Relaxed structures: I4/mcm Mo5Si3(101) on P63/mmc Ti2GaC(0001)

2 cells of Mo5Si3(101) on 12 of Ti2GaC(0001), with [010] along [1-210]; the film is strained by −1.8% and −4.6% in the plane and +2.7% along its normal. The learned potential PET-MAD placed the film on the substrate, for up to three pairs of terminations. DFT then relaxed up to 6 Å on each side of the interface, with the rest of the substrate held and the rest of the film rigid, and the same atoms of each slab alone.

The interface (24 C, 24 Ga, 60 Mo, 36 Si and 48 Ti atoms), relaxed in r2SCAN+rVV10:
192
Lattice="-4.5966 -7.9615 0 9.1931 -5.3077 0 0 0 38.4" pbc="T T F"
Ga 4.598 -11.5 6.652
Ga 0.001 -8.847 6.652
Ga 3.066 -8.847 6.652
Ga 6.13 -8.847 6.652
Ga -1.531 -6.193 6.652
Ga 1.534 -6.193 6.652
Ga 4.598 -6.193 6.652
Ga 7.662 -6.193 6.652
Ga 0.001 -3.539 6.652
Ga 3.066 -3.539 6.652
Ga 6.13 -3.539 6.652
Ga 1.534 -0.885 6.652
Ti 1.53 -9.73 8.777
Ti 4.595 -9.73 8.777
Ti -3.066 -7.077 8.777
Ti -0.002 -7.077 8.777
Ti 3.062 -7.077 8.777
Ti 6.127 -7.077 8.777
Ti -1.534 -4.423 8.777
Ti 1.53 -4.423 8.777
Ti 4.595 -4.423 8.777
Ti 7.659 -4.423 8.777
Ti -0.002 -1.769 8.777
Ti 3.062 -1.769 8.777
C 3.062 -10.616 9.934
C 6.127 -10.616 9.934
C -1.534 -7.962 9.934
C 1.53 -7.962 9.934
C 4.594 -7.962 9.934
C 7.659 -7.962 9.934
C -0.002 -5.308 9.934
C 3.062 -5.308 9.934
C 6.127 -5.308 9.934
C 9.191 -5.308 9.934
C 1.53 -2.654 9.934
C 4.594 -2.654 9.934
Ti 4.594 -11.5 11.074
Ti -0.002 -8.846 11.074
Ti 3.062 -8.846 11.074
Ti 6.126 -8.846 11.074
Ti -1.535 -6.192 11.074
Ti 1.53 -6.192 11.074
Ti 4.594 -6.192 11.074
Ti 7.658 -6.192 11.074
Ti -0.002 -3.538 11.074
Ti 3.062 -3.538 11.074
Ti 6.126 -3.538 11.074
Ti 1.53 -0.884 11.074
Ga 1.532 -9.731 13.233
Ga 4.597 -9.731 13.233
Ga -3.064 -7.077 13.233
Ga 0 -7.077 13.233
Ga 3.064 -7.077 13.233
Ga 6.129 -7.077 13.233
Ga -1.532 -4.423 13.233
Ga 1.532 -4.423 13.233
Ga 4.597 -4.423 13.233
Ga 7.661 -4.423 13.233
Ga 0 -1.769 13.233
Ga 3.064 -1.769 13.233
Ti 1.545 -11.495 15.391
Ti 4.593 -11.516 15.359
Ti 0.011 -8.844 15.406
Ti 3.084 -8.828 15.379
Ti 6.141 -8.826 15.428
Ti -1.512 -6.209 15.403
Ti 1.51 -6.177 15.403
Ti 4.615 -6.189 15.408
Ti 7.632 -6.223 15.432
Ti 3.051 -3.513 15.427
Ti 1.538 -0.943 15.406
Ti 0.008 -3.544 15.482
C 0.027 -10.578 16.541
C 3.094 -10.606 16.486
C -1.501 -7.986 16.55
C 1.531 -7.957 16.503
C 4.618 -7.948 16.538
C -3.077 -5.328 16.488
C 3.06 -5.282 16.499
C 9.154 -5.349 16.483
C 7.643 -7.958 16.602
C -0.011 -5.321 16.589
C 6.137 -5.305 16.56
C 1.538 -2.682 16.65
Ti -3.089 -7.168 17.552
Ti 3.04 -7.035 17.615
Ti 3.082 -12.346 17.702
Ti 1.638 -9.721 17.688
Ti 4.622 -9.736 17.676
Ti -1.61 -4.455 17.729
Ti 4.612 -4.374 17.654
Ti -1.504 -9.729 17.776
Ti 0.009 -7.092 17.763
Ti 1.554 -4.507 17.825
Ti -0.025 -1.751 17.759
Ti 6.081 -7.036 17.888
Si 3.892 -8.025 19.773
Si 3.711 -11.008 19.941
Mo -3.126 -6.517 19.866
Mo 3.869 -5.499 19.868
Si -1.42 -2.753 19.861
Si 1.574 -1.104 19.927
Si 0.638 -9.396 19.981
Mo 5.969 -3.868 19.999
Mo 1.551 -7.081 20.118
Mo -0.724 -5.132 20.105
Mo 8.335 -5.632 20.164
Mo 5.745 -9.436 20.43
Mo 3.272 -2.925 20.396
Si 1.647 -4.682 20.596
Mo -0.99 -7.842 21.008
Mo 5.951 -6.612 21.042
Mo 2.774 -9.439 21.73
Mo 0.479 -2.776 21.73
Si -2.214 -5.934 22.154
Si 4.75 -4.636 22.171
Mo 3.095 -6.469 22.343
Mo 7.21 -4.197 22.29
Mo -3.771 -7.802 22.38
Mo 0.217 -5.602 22.414
Si 2.534 -1.605 22.438
Si 4.814 -8.262 22.475
Mo 0.381 -10.185 22.591
Mo -1.888 -3.539 22.647
Si 1.122 -7.887 22.794
Si 8.022 -6.524 22.767
Mo 2.552 -4.02 23.225
Mo 4.829 -10.639 23.267
Mo -1.129 -7.749 23.947
Mo 5.777 -6.41 23.926
Si 2.517 -10.454 24.259
Si 0.242 -3.825 24.27
Mo 3.309 -8.178 24.59
Mo 8.05 -4.798 24.647
Mo 1.014 -1.551 24.579
Si 5.756 -8.795 24.694
Mo 1.167 -6.131 24.679
Si 3.453 -2.169 24.682
Mo -1.667 -5.301 24.832
Mo 5.231 -3.969 24.806
Si -3.281 -7.092 25.082
Si 3.614 -5.765 25.082
Mo 0.925 -8.93 25.476
Mo 7.82 -7.603 25.476
Mo 4.63 -10.516 26.15
Mo 2.332 -3.881 26.15
Si -0.353 -7.042 26.545
Si 6.542 -5.716 26.545
Mo -1.964 -8.847 26.805
Mo 4.93 -7.52 26.805
Si 6.698 -9.329 26.908
Mo 2.099 -6.676 26.927
Mo 8.994 -5.349 26.927
Si 4.4 -2.695 26.908
Mo 2.251 -11.279 27.045
Mo -0.048 -4.644 27.045
Si 3.015 -8.992 27.302
Si 0.717 -2.358 27.302
Mo -2.502 -6.407 27.715
Mo 4.393 -5.08 27.715
Mo 0.729 -8.815 28.357
Mo 7.623 -7.488 28.357
Si 4.403 -11.533 28.773
Si 2.105 -4.899 28.773
Mo 5.166 -9.243 28.977
Mo 2.868 -2.608 28.977
Si -1.539 -4.577 29.117
Si 5.356 -3.25 29.117
Mo 3.018 -7.236 29.196
Mo 0.719 -0.601 29.196
Mo 0.203 -6.372 29.305
Mo 7.098 -5.045 29.305
Si -1.418 -8.161 29.449
Si 5.476 -6.834 29.449
Mo 2.77 -10.008 29.947
Mo 0.472 -3.374 29.947
Mo -2.69 -6.223 30.61
Mo 4.205 -4.896 30.61
Mo -0.14 -9.915 31.027
Mo 6.754 -8.589 31.027
Si 1.603 -8.18 31.197
Si -0.695 -1.545 31.197
Mo 4.033 -12.368 31.363
Mo -2.823 -8.971 31.438
Mo 4.071 -7.644 31.438
Mo 1.735 -5.733 31.363
Si 4.753 -9.995 31.627
Si -0.645 -4.955 31.613
Si 6.25 -3.628 31.613
Si 2.455 -3.361 31.627
Mo -0.706 -7.443 31.85
Mo 6.189 -6.116 31.85

The strained slab of I4/mcm Mo5Si3(101) alone (60 Mo and 36 Si atoms), relaxed in r2SCAN+rVV10:
96
Lattice="-4.5966 -7.9615 0 9.1931 -5.3077 0 0 0 25.6" pbc="T T F"
Mo -2.95 -6.71 6.756
Mo 3.945 -5.383 6.757
Si 0.827 -9.452 6.914
Si -1.471 -2.818 6.914
Si 3.916 -7.87 6.953
Si 1.617 -1.236 6.953
Si 3.879 -11.214 7.126
Mo -0.837 -5.211 7.053
Si 1.581 -4.58 7.125
Mo 6.058 -3.884 7.053
Mo 1.539 -7.058 7.274
Mo 8.434 -5.732 7.274
Mo 5.696 -9.557 7.538
Mo 3.398 -2.923 7.538
Mo -0.928 -7.932 7.959
Mo 5.967 -6.605 7.959
Mo 2.827 -9.477 8.673
Mo 0.528 -2.842 8.673
Si -2.167 -5.965 9.112
Si 4.727 -4.638 9.112
Mo -3.772 -7.771 9.305
Mo 3.123 -6.445 9.305
Mo 0.283 -5.567 9.314
Mo 7.178 -4.241 9.314
Si 4.826 -8.258 9.461
Si 2.528 -1.623 9.461
Mo 0.409 -10.191 9.587
Mo -1.889 -3.557 9.587
Si 1.173 -7.897 9.797
Si 8.068 -6.57 9.797
Mo 4.86 -10.671 10.261
Mo 2.562 -4.037 10.261
Mo -1.108 -7.751 10.893
Mo 5.787 -6.424 10.893
Si 2.544 -10.47 11.231
Si 0.245 -3.836 11.231
Mo 3.321 -8.193 11.561
Mo 1.175 -6.146 11.643
Mo 8.07 -4.819 11.643
Mo 1.023 -1.559 11.561
Si 5.775 -8.811 11.675
Si 3.477 -2.176 11.675
Mo -1.64 -5.319 11.804
Mo 5.255 -3.992 11.804
Si -3.262 -7.108 12.065
Si 3.632 -5.781 12.065
Mo 0.943 -8.946 12.459
Mo 7.838 -7.619 12.459
Mo 4.648 -10.531 13.133
Mo 2.35 -3.897 13.133
Si -0.334 -7.058 13.528
Si 6.56 -5.731 13.528
Mo -1.946 -8.862 13.787
Mo 4.949 -7.535 13.787
Si 6.716 -9.345 13.891
Mo 2.117 -6.691 13.91
Mo 9.012 -5.364 13.91
Si 4.418 -2.71 13.891
Mo 2.269 -11.295 14.028
Mo -0.029 -4.66 14.028
Si 3.034 -9.008 14.285
Si 0.735 -2.373 14.285
Mo -2.483 -6.422 14.698
Mo 4.411 -5.095 14.698
Mo 0.747 -8.831 15.34
Mo 7.642 -7.504 15.34
Si 4.421 -11.549 15.757
Si 2.123 -4.914 15.757
Mo 5.184 -9.259 15.96
Mo 2.886 -2.624 15.96
Si -1.521 -4.592 16.1
Si 5.374 -3.266 16.1
Mo 3.036 -7.251 16.179
Mo 0.738 -0.617 16.179
Mo 0.221 -6.387 16.288
Mo 7.116 -5.06 16.288
Si -1.4 -8.177 16.432
Si 5.495 -6.85 16.432
Mo 2.788 -10.024 16.93
Mo 0.49 -3.389 16.93
Mo -2.672 -6.238 17.593
Mo 4.223 -4.911 17.593
Mo -0.122 -9.931 18.01
Mo 6.772 -8.604 18.01
Si 1.621 -8.195 18.18
Si -0.677 -1.561 18.18
Mo 4.051 -12.383 18.346
Mo 1.753 -5.749 18.346
Mo -2.805 -8.987 18.421
Mo 4.09 -7.66 18.421
Si 4.771 -10.011 18.61
Si -0.627 -4.97 18.596
Si 6.268 -3.643 18.596
Si 2.473 -3.376 18.61
Mo -0.687 -7.458 18.833
Mo 6.207 -6.131 18.833

The interface (24 C, 24 Ga, 60 Mo, 36 Si and 48 Ti atoms), relaxed in r2SCAN+rVV10:
192
Lattice="-4.5966 -7.9615 0 9.1931 -5.3077 0 0 0 40.32" pbc="T T F"
Ga 4.598 -11.5 7.446
Ga 0.001 -8.847 7.446
Ga 3.066 -8.847 7.446
Ga 6.13 -8.847 7.446
Ga -1.531 -6.193 7.446
Ga 1.534 -6.193 7.446
Ga 4.598 -6.193 7.446
Ga 7.662 -6.193 7.446
Ga 0.001 -3.539 7.446
Ga 3.066 -3.539 7.446
Ga 6.13 -3.539 7.446
Ga 1.534 -0.885 7.446
Ti 1.53 -9.73 9.572
Ti 4.595 -9.73 9.572
Ti -3.066 -7.077 9.572
Ti -0.002 -7.077 9.572
Ti 3.062 -7.077 9.572
Ti 6.127 -7.077 9.572
Ti -1.534 -4.423 9.572
Ti 1.53 -4.423 9.572
Ti 4.595 -4.423 9.572
Ti 7.659 -4.423 9.572
Ti -0.002 -1.769 9.572
Ti 3.062 -1.769 9.572
C 3.062 -10.616 10.728
C 6.127 -10.616 10.728
C -1.534 -7.962 10.728
C 1.53 -7.962 10.728
C 4.594 -7.962 10.728
C 7.659 -7.962 10.728
C -0.002 -5.308 10.728
C 3.062 -5.308 10.728
C 6.127 -5.308 10.728
C 9.191 -5.308 10.728
C 1.53 -2.654 10.728
C 4.594 -2.654 10.728
Ti 4.594 -11.5 11.869
Ti -0.002 -8.846 11.869
Ti 3.062 -8.846 11.869
Ti 6.126 -8.846 11.869
Ti -1.535 -6.192 11.869
Ti 1.53 -6.192 11.869
Ti 4.594 -6.192 11.869
Ti 7.658 -6.192 11.869
Ti -0.002 -3.538 11.869
Ti 3.062 -3.538 11.869
Ti 6.126 -3.538 11.869
Ti 1.53 -0.884 11.869
Ga 1.532 -9.731 14.027
Ga 4.597 -9.731 14.027
Ga -3.064 -7.077 14.027
Ga 0 -7.077 14.027
Ga 3.064 -7.077 14.027
Ga 6.129 -7.077 14.027
Ga -1.532 -4.423 14.027
Ga 1.532 -4.423 14.027
Ga 4.597 -4.423 14.027
Ga 7.661 -4.423 14.027
Ga 0 -1.769 14.027
Ga 3.064 -1.769 14.027
Ti 4.607 -11.521 16.218
Ti 3.079 -8.856 16.162
Ti -3.055 -8.84 16.241
Ti -0.019 -8.844 16.189
Ti 6.118 -8.836 16.207
Ti -1.553 -6.204 16.225
Ti 1.514 -6.179 16.174
Ti 4.609 -6.193 16.223
Ti 7.66 -6.2 16.221
Ti 6.127 -3.564 16.177
Ti 0.018 -3.542 16.223
Ti 3.059 -3.544 16.212
C 3.071 -10.624 17.302
C -4.577 -7.969 17.348
C 1.518 -7.976 17.254
C 4.602 -7.971 17.329
C 7.661 -7.958 17.328
C -0.001 -5.315 17.318
C 4.602 -2.663 17.322
C 6.099 -10.628 17.351
C -1.54 -7.943 17.381
C 3.061 -5.293 17.363
C 6.118 -5.321 17.361
C 1.553 -2.669 17.379
Ti 1.557 -9.762 18.432
Ti 3 -7.078 18.384
Ti -1.508 -9.721 18.516
Ti 4.579 -9.716 18.521
Ti 0.017 -7.076 18.505
Ti -1.578 -4.429 18.454
Ti 4.596 -4.389 18.547
Ti 7.652 -4.437 18.482
Ti 0.02 -1.773 18.515
Ti 6.141 -7.093 18.617
Ti 1.535 -4.471 18.59
Ti -3.075 -7.059 18.662
Si -1.356 -2.852 20.492
Si 4.155 -7.682 20.566
Si 1.648 -1.075 20.556
Mo 1.686 -7.165 20.73
Mo -0.553 -5.212 20.698
Mo 6.175 -3.807 20.69
Si 4.188 -11.36 20.765
Si 0.822 -9.401 20.774
Mo 8.373 -5.816 20.827
Mo 3.463 -2.942 20.929
Mo 5.858 -9.537 20.961
Si 2.037 -4.844 21.182
Mo -0.942 -7.873 21.513
Mo 6.103 -6.612 21.672
Mo 2.983 -9.547 22.17
Mo 0.655 -2.911 22.17
Si -2.103 -5.968 22.533
Si 4.784 -4.689 22.53
Mo -3.643 -7.824 22.825
Mo 3.256 -6.559 22.891
Mo 0.372 -5.689 22.946
Mo 7.293 -4.289 22.919
Si 4.965 -8.357 22.979
Si 2.664 -1.681 22.952
Mo 0.513 -10.278 23.199
Mo -1.739 -3.613 23.155
Si 1.295 -8.002 23.32
Si 8.223 -6.636 23.382
Mo 2.702 -4.095 23.75
Mo 4.994 -10.74 23.774
Mo -0.978 -7.83 24.455
Mo 5.909 -6.496 24.468
Si 2.671 -10.52 24.79
Si 0.391 -3.909 24.801
Mo 3.455 -8.261 25.114
Mo 1.148 -1.621 25.068
Si 5.898 -8.883 25.22
Mo 1.305 -6.217 25.209
Mo 8.187 -4.863 25.2
Si 3.584 -2.246 25.226
Mo -1.532 -5.383 25.329
Mo 5.367 -4.065 25.344
Si -3.135 -7.193 25.599
Si 3.76 -5.861 25.608
Mo 1.06 -9.012 26.001
Mo -1.238 -2.377 26.001
Mo 4.765 -10.597 26.675
Mo 2.467 -3.963 26.675
Si -0.217 -7.124 27.07
Si 6.678 -5.797 27.07
Mo -1.829 -8.928 27.329
Mo 5.066 -7.601 27.329
Mo 2.239 -6.765 27.457
Si -2.362 -4.101 27.457
Si 4.533 -2.774 27.457
Mo -0.059 -0.13 27.457
Mo 2.379 -11.37 27.586
Mo 0.081 -4.736 27.586
Si 3.149 -9.076 27.817
Si 0.85 -2.441 27.817
Mo -2.357 -6.484 28.225
Mo 4.538 -5.157 28.225
Mo 0.876 -8.902 28.904
Mo 7.771 -7.575 28.904
Si 4.552 -11.611 29.281
Si 2.253 -4.976 29.281
Mo 5.298 -9.313 29.543
Mo 3 -2.679 29.543
Mo 3.2 -7.317 29.698
Si -1.424 -4.651 29.681
Si 5.47 -3.324 29.681
Mo 0.901 -0.683 29.698
Mo 0.339 -6.413 29.828
Mo 7.234 -5.087 29.828
Si -1.252 -8.241 30.028
Si 5.643 -6.914 30.028
Mo 2.935 -10.073 30.471
Mo 0.637 -3.439 30.471
Mo -2.618 -6.358 31.112
Mo 4.277 -5.031 31.112
Si 1.661 -8.075 31.54
Si -0.637 -1.44 31.54
Mo 0.072 -9.951 31.644
Mo 6.967 -8.624 31.644
Mo 4.145 -12.32 31.939
Mo 1.846 -5.685 31.939
Mo 4.184 -7.806 31.991
Mo 1.886 -1.171 31.991
Si -0.626 -5.218 32.118
Si 6.269 -3.892 32.118
Si 5.112 -10.081 32.425
Si 2.814 -3.446 32.425
Mo -0.587 -7.641 32.48
Mo 6.308 -6.314 32.48
Mo 2.718 -9.849 32.962
Mo 0.419 -3.215 32.962

The strained slab of I4/mcm Mo5Si3(101) alone (60 Mo and 36 Si atoms), relaxed in r2SCAN+rVV10:
96
Lattice="-4.5966 -7.9615 0 9.1931 -5.3077 0 0 0 25.6" pbc="T T F"
Si 0.936 -9.537 6.4
Si -1.362 -2.902 6.4
Si 4.042 -7.665 6.709
Si 1.743 -1.03 6.709
Mo -0.485 -5.202 6.772
Mo 6.411 -3.875 6.772
Mo 1.597 -7.245 6.953
Mo 8.492 -5.918 6.953
Si 4.375 -11.457 7.122
Mo 5.811 -9.477 7.11
Si 2.077 -4.822 7.122
Mo 3.513 -2.842 7.109
Mo -0.734 -8.02 7.676
Mo 6.161 -6.693 7.676
Mo 2.948 -9.568 8.121
Mo 0.65 -2.934 8.12
Si -2.165 -6.05 8.348
Si 4.729 -4.723 8.345
Mo -3.655 -7.867 8.983
Mo 3.24 -6.54 8.983
Mo 0.338 -5.685 8.976
Mo 7.232 -4.358 8.976
Si 4.914 -8.347 9.062
Si 2.616 -1.712 9.062
Mo 0.512 -10.331 9.155
Mo -1.786 -3.696 9.155
Si 1.314 -8.05 9.468
Si 8.209 -6.723 9.467
Mo 4.999 -10.765 9.799
Mo 2.701 -4.13 9.798
Mo -0.989 -7.845 10.502
Mo 5.906 -6.518 10.502
Si 2.674 -10.561 10.819
Si 0.376 -3.927 10.82
Mo 3.439 -8.3 11.156
Mo 1.141 -1.665 11.156
Si 5.895 -8.912 11.267
Mo 1.291 -6.228 11.273
Mo 8.186 -4.902 11.273
Si 3.597 -2.277 11.267
Mo -1.525 -5.412 11.393
Mo 5.37 -4.085 11.393
Si -3.133 -7.218 11.673
Si 3.762 -5.891 11.673
Mo 1.052 -9.04 12.054
Mo -1.247 -2.406 12.054
Mo 4.756 -10.625 12.729
Mo 2.458 -3.991 12.729
Si -0.226 -7.152 13.124
Si 6.669 -5.825 13.124
Mo -1.838 -8.956 13.383
Mo 5.057 -7.63 13.383
Mo 2.23 -6.793 13.511
Si -2.371 -4.129 13.51
Si 4.524 -2.802 13.51
Mo -0.068 -0.158 13.511
Mo 2.37 -11.398 13.639
Mo 0.072 -4.764 13.639
Si 3.14 -9.104 13.87
Si 0.842 -2.47 13.87
Mo -2.366 -6.512 14.278
Mo 4.529 -5.185 14.278
Mo 0.867 -8.93 14.957
Mo 7.762 -7.603 14.957
Si 4.543 -11.639 15.335
Si 2.245 -5.005 15.335
Mo 5.289 -9.341 15.596
Mo 2.991 -2.707 15.596
Si -1.433 -4.679 15.734
Si 5.462 -3.352 15.734
Mo 3.191 -7.345 15.751
Mo 0.892 -0.711 15.751
Mo 0.33 -6.442 15.882
Mo 7.225 -5.115 15.882
Si -1.261 -8.269 16.082
Si 5.634 -6.942 16.082
Mo 2.927 -10.102 16.525
Mo 0.628 -3.467 16.525
Mo -2.627 -6.386 17.166
Mo 4.268 -5.059 17.166
Si 1.652 -8.103 17.594
Si -0.646 -1.469 17.594
Mo 0.063 -9.979 17.698
Mo 6.958 -8.652 17.698
Mo 4.136 -12.348 17.993
Mo 4.175 -7.834 18.045
Mo 1.838 -5.713 17.993
Mo 1.877 -1.2 18.045
Si -0.635 -5.247 18.172
Si 6.26 -3.92 18.172
Si 5.103 -10.109 18.479
Mo -0.596 -7.67 18.534
Mo 6.299 -6.343 18.534
Si 2.805 -3.475 18.479
Mo 2.709 -9.877 19.016
Mo 0.411 -3.243 19.016

The interface (24 C, 24 Ga, 60 Mo, 36 Si and 48 Ti atoms), relaxed in r2SCAN+rVV10:
192
Lattice="-4.5966 -7.9615 0 9.1931 -5.3077 0 0 0 38.4" pbc="T T F"
Ga 4.598 -11.5 6.595
Ga 0.001 -8.847 6.595
Ga 3.066 -8.847 6.595
Ga 6.13 -8.847 6.595
Ga -1.531 -6.193 6.595
Ga 1.534 -6.193 6.595
Ga 4.598 -6.193 6.595
Ga 7.662 -6.193 6.595
Ga 0.001 -3.539 6.595
Ga 3.066 -3.539 6.595
Ga 6.13 -3.539 6.595
Ga 1.534 -0.885 6.595
Ti 1.53 -9.73 8.721
Ti 4.595 -9.73 8.721
Ti -3.066 -7.077 8.721
Ti -0.002 -7.077 8.721
Ti 3.062 -7.077 8.721
Ti 6.127 -7.077 8.721
Ti -1.534 -4.423 8.721
Ti 1.53 -4.423 8.721
Ti 4.595 -4.423 8.721
Ti 7.659 -4.423 8.721
Ti -0.002 -1.769 8.721
Ti 3.062 -1.769 8.721
C 3.062 -10.616 9.877
C 6.127 -10.616 9.877
C -1.534 -7.962 9.877
C 1.53 -7.962 9.877
C 4.594 -7.962 9.877
C 7.659 -7.962 9.877
C -0.002 -5.308 9.877
C 3.062 -5.308 9.877
C 6.127 -5.308 9.877
C 9.191 -5.308 9.877
C 1.53 -2.654 9.877
C 4.594 -2.654 9.877
Ti 4.594 -11.5 11.018
Ti -0.002 -8.846 11.018
Ti 3.062 -8.846 11.018
Ti 6.126 -8.846 11.018
Ti -1.535 -6.192 11.018
Ti 1.53 -6.192 11.018
Ti 4.594 -6.192 11.018
Ti 7.658 -6.192 11.018
Ti -0.002 -3.538 11.018
Ti 3.062 -3.538 11.018
Ti 6.126 -3.538 11.018
Ti 1.53 -0.884 11.018
Ga 1.532 -9.731 13.176
Ga 4.597 -9.731 13.176
Ga -3.064 -7.077 13.176
Ga 0 -7.077 13.176
Ga 3.064 -7.077 13.176
Ga 6.129 -7.077 13.176
Ga -1.532 -4.423 13.176
Ga 1.532 -4.423 13.176
Ga 4.597 -4.423 13.176
Ga 7.661 -4.423 13.176
Ga 0 -1.769 13.176
Ga 3.064 -1.769 13.176
Ti -3.031 -8.824 15.318
Ti 7.649 -6.167 15.326
Ti 0.016 -3.549 15.316
Ti 3.072 -3.523 15.325
Ti 4.582 -11.509 15.354
Ti 0.009 -8.84 15.384
Ti 3.068 -8.849 15.43
Ti 6.078 -8.849 15.378
Ti -1.502 -6.191 15.355
Ti 1.492 -6.179 15.357
Ti 4.596 -6.233 15.374
Ti 6.142 -3.546 15.371
C 4.592 -13.256 16.442
C 7.641 -7.953 16.418
C 3.027 -5.27 16.418
C 1.575 -2.639 16.427
C 3.038 -10.641 16.53
C -1.509 -7.951 16.507
C 1.488 -7.961 16.5
C -3.035 -5.33 16.454
C 0.021 -5.297 16.543
C 6.134 -5.317 16.512
C 4.604 -2.666 16.475
C 4.58 -7.995 16.686
Ti 0.015 -1.785 17.489
Ti -3.054 -7.073 17.636
Ti 2.921 -6.958 17.588
Ti 4.56 -4.477 17.573
Ti -1.502 -4.371 17.594
Ti 4.619 -9.965 17.722
Ti -1.482 -9.705 17.679
Ti 1.516 -9.731 17.731
Ti 6.211 -7.061 17.687
Ti 1.529 -4.327 17.727
Ti -0.019 -7.047 17.781
Ti 7.643 -4.438 17.761
Mo 4.215 -8.105 19.303
Si 8.07 -6.352 19.577
Mo 1.366 -1.349 19.57
Si 1.73 -7.91 19.837
Si -1.75 -7.477 19.922
Mo 5.018 -3.608 19.886
Mo -2.054 -5.154 19.952
Si 5.065 -6.017 20.148
Mo 0.02 -3.449 20.146
Mo 2.541 -5.622 20.204
Mo 4.849 -12.21 20.321
Mo 2.648 -10.235 20.255
Mo -0.208 -9.255 20.541
Si 2.664 -3.215 20.555
Mo 6.644 -7.98 20.681
Si 5.021 -9.825 20.933
Mo 0.174 -6.308 21.174
Mo 7.019 -4.932 21.315
Mo 3.787 -7.825 21.975
Mo 1.547 -1.226 21.983
Si 1.093 -10.979 22.296
Si -1.153 -4.385 22.314
Mo -2.761 -6.221 22.547
Mo 4.129 -4.885 22.523
Mo 1.266 -3.992 22.544
Mo 3.515 -10.655 22.648
Si -0.998 -7.981 22.628
Si 5.872 -6.663 22.673
Mo 1.448 -8.596 22.81
Mo -0.856 -1.988 22.853
Si 4.471 -12.94 23.033
Si 2.158 -6.269 22.989
Mo 5.877 -9.077 23.467
Mo 3.579 -2.427 23.451
Mo -0.092 -6.16 24.122
Mo 6.789 -4.838 24.172
Si 3.574 -8.874 24.507
Si 1.273 -2.259 24.488
Mo -2.544 -7.929 24.773
Mo 4.351 -6.588 24.776
Mo 4.49 -11.184 24.895
Si -0.104 -8.538 24.898
Si 6.791 -7.211 24.898
Mo 2.191 -4.55 24.895
Mo 1.661 -10.346 25.031
Mo -0.637 -3.711 25.031
Si -2.244 -5.517 25.288
Si 4.651 -4.19 25.288
Mo 1.962 -7.355 25.682
Mo -0.336 -0.721 25.682
Mo 5.667 -8.94 26.356
Mo 3.369 -2.306 26.356
Si 2.983 -12.102 26.751
Si 0.684 -5.467 26.751
Mo -0.938 -7.263 27
Mo 5.957 -5.936 27
Mo 5.431 -11.728 27.125
Si 0.838 -9.072 27.118
Si 7.733 -7.745 27.118
Mo 3.132 -5.094 27.125
Mo 3.284 -9.703 27.256
Mo 0.986 -3.068 27.256
Si -2.856 -8.743 27.489
Si 4.039 -7.416 27.489
Mo -1.472 -4.823 27.907
Mo 5.423 -3.496 27.907
Mo 1.751 -7.232 28.581
Mo 8.646 -5.905 28.581
Si 5.446 -9.958 29.008
Si 3.147 -3.323 29.008
Mo -0.686 -9 29.184
Mo 6.209 -7.673 29.184
Si 1.793 -9.63 29.336
Si -0.505 -2.995 29.336
Mo -2.843 -7.014 29.373
Mo 4.051 -5.687 29.373
Mo 3.531 -11.423 29.466
Mo 1.233 -4.789 29.466
Si -0.384 -6.574 29.732
Si 6.511 -5.247 29.732
Mo 3.798 -8.414 30.152
Mo 1.499 -1.78 30.152
Mo -1.699 -4.654 30.765
Mo 5.195 -3.327 30.765
Mo 0.856 -8.373 31.252
Si -4.374 -7.899 31.319
Mo 7.751 -7.047 31.252
Si 2.521 -6.572 31.319
Mo 5.092 -10.786 31.554
Mo -1.843 -7.435 31.566
Mo 5.052 -6.108 31.566
Mo 2.793 -4.151 31.554
Si 2.68 -10.187 31.674
Si 0.382 -3.552 31.674
Si -1.132 -9.757 31.836
Si 5.763 -8.43 31.836
